Relaxed crystal structures

YTiO2N (P212121), relaxed in r2SCAN:
{"group": "P2_12_12_1", "cell": {"a": 5.372, "b": 5.594, "c": 7.617}, "sites": [["Y", "4a", 0.2336, 0.0607, 0.2547], ["Ti", "4a", 0.7371, 0.0179, 0.0025], ["O", "4a", 0.3561, 0.4643, 0.2526], ["N", "4a", 0.9615, 0.2934, 0.0521], ["O", "4a", 0.5625, 0.7031, 0.9428]]}

Y2Ta2O5N2 (I4122), relaxed in r2SCAN:
{"group": "I4_122", "cell": {"a": 7.314, "c": 10.414}, "sites": [["Y", "8f", 0.5008, 0.25, 0.125], ["Ta", "8f", 0.0057, 0.25, 0.125], ["O", "4b", 0, 0, 0.5], ["O", "8c", 0, 0, 0.2086], ["N", "8d", 0.1904, 0.1904, 0], ["O", "8e", 0.78, 0.22, 0]]}

Y2Ta2O5N2 (I41/amd), relaxed in r2SCAN:
{"group": "I4_1/amd", "origin": 2, "cell": {"a": 7.356, "c": 10.266}, "sites": [["Y", "8c", 0, 0, 0], ["Ta", "8d", 0, 0, 0.5], ["O", "4a", 0, 0.75, 0.125], ["O", "16g", 0.2933, 0.5433, 0.875], ["N", "8e", 0, 0.25, 0.1725]]}

Y2Pd2O5 (P42/m), relaxed in r2SCAN:
{"group": "P4_2/m", "cell": {"a": 6.405, "c": 5.465}, "sites": [["Y", "4j", 0.2557, 0.1028, 0], ["Pd", "4j", 0.2971, 0.5954, 0], ["O", "2e", 0, 0, 0.25], ["O", "8k", 0.1891, 0.3936, 0.2585]]}

Y2FeTiO6 (P21/c), relaxed in r2SCAN:
{"group": "P2_1/n", "cell": {"a": 5.297, "b": 5.711, "c": 7.532, "beta": 88.49}, "sites": [["Y", "4e", 0.9773, 0.0752, 0.2482], ["Ti", "2b", 0.5, 0, 0], ["Fe", "2c", 0, 0.5, 0], ["O", "4e", 0.1195, 0.4562, 0.2526], ["O", "4e", 0.6755, 0.2941, 0.0616], ["O", "4e", 0.6992, 0.3211, 0.4446]]}

Y2AlVO6 (P21/c), relaxed in r2SCAN:
{"group": "P2_1/c", "cell": {"a": 7.502, "b": 5.226, "c": 5.47, "beta": 90.11}, "sites": [["Y", "4e", 0.2544, 0.9858, 0.0638], ["V", "2c", 0, 0.5, 0], ["Al", "2d", 0.5, 0.5, 0], ["O", "4e", 0.2607, 0.0978, 0.4689], ["O", "4e", 0.0502, 0.6943, 0.3058], ["O", "4e", 0.4494, 0.7035, 0.2966]]}

Y2GaVO6 (P21/c), relaxed in r2SCAN:
{"group": "P2_1/c", "cell": {"a": 7.573, "b": 5.265, "c": 5.561, "beta": 90.29}, "sites": [["Y", "4e", 0.2504, 0.9814, 0.0682], ["V", "2c", 0, 0.5, 0], ["Ga", "2d", 0.5, 0.5, 0], ["O", "4e", 0.2536, 0.1094, 0.4622], ["O", "4e", 0.0529, 0.6898, 0.3011], ["O", "4e", 0.4425, 0.6953, 0.3025]]}

LaYV2O6 (P21/m), relaxed in r2SCAN:
{"group": "P2_1/m", "cell": {"a": 5.404, "b": 7.741, "c": 5.59, "beta": 92.14}, "sites": [["Y", "2e", 0.9925, 0.25, 0.0549], ["La", "2e", 0.5176, 0.25, 0.5562], ["V", "2b", 0.5, 0, 0], ["V", "2c", 0, 0, 0.5], ["O", "2e", 0.0793, 0.25, 0.4616], ["O", "2e", 0.3956, 0.25, 0.9881], ["O", "4f", 0.7073, 0.0404, 0.2901], ["O", "4f", 0.8026, 0.0517, 0.8045]]}

SmYV2O6 (P21/m), relaxed in r2SCAN:
{"group": "P2_1/m", "cell": {"a": 5.315, "b": 7.626, "c": 5.628, "beta": 91.8}, "sites": [["Y", "2e", 0.9882, 0.25, 0.0629], ["Sm", "2e", 0.5244, 0.25, 0.5699], ["V", "2b", 0.5, 0, 0], ["V", "2c", 0, 0, 0.5], ["O", "2e", 0.101, 0.25, 0.459], ["O", "2e", 0.3897, 0.25, 0.97], ["O", "4f", 0.698, 0.0496, 0.2982], ["O", "4f", 0.8055, 0.055, 0.8048]]}
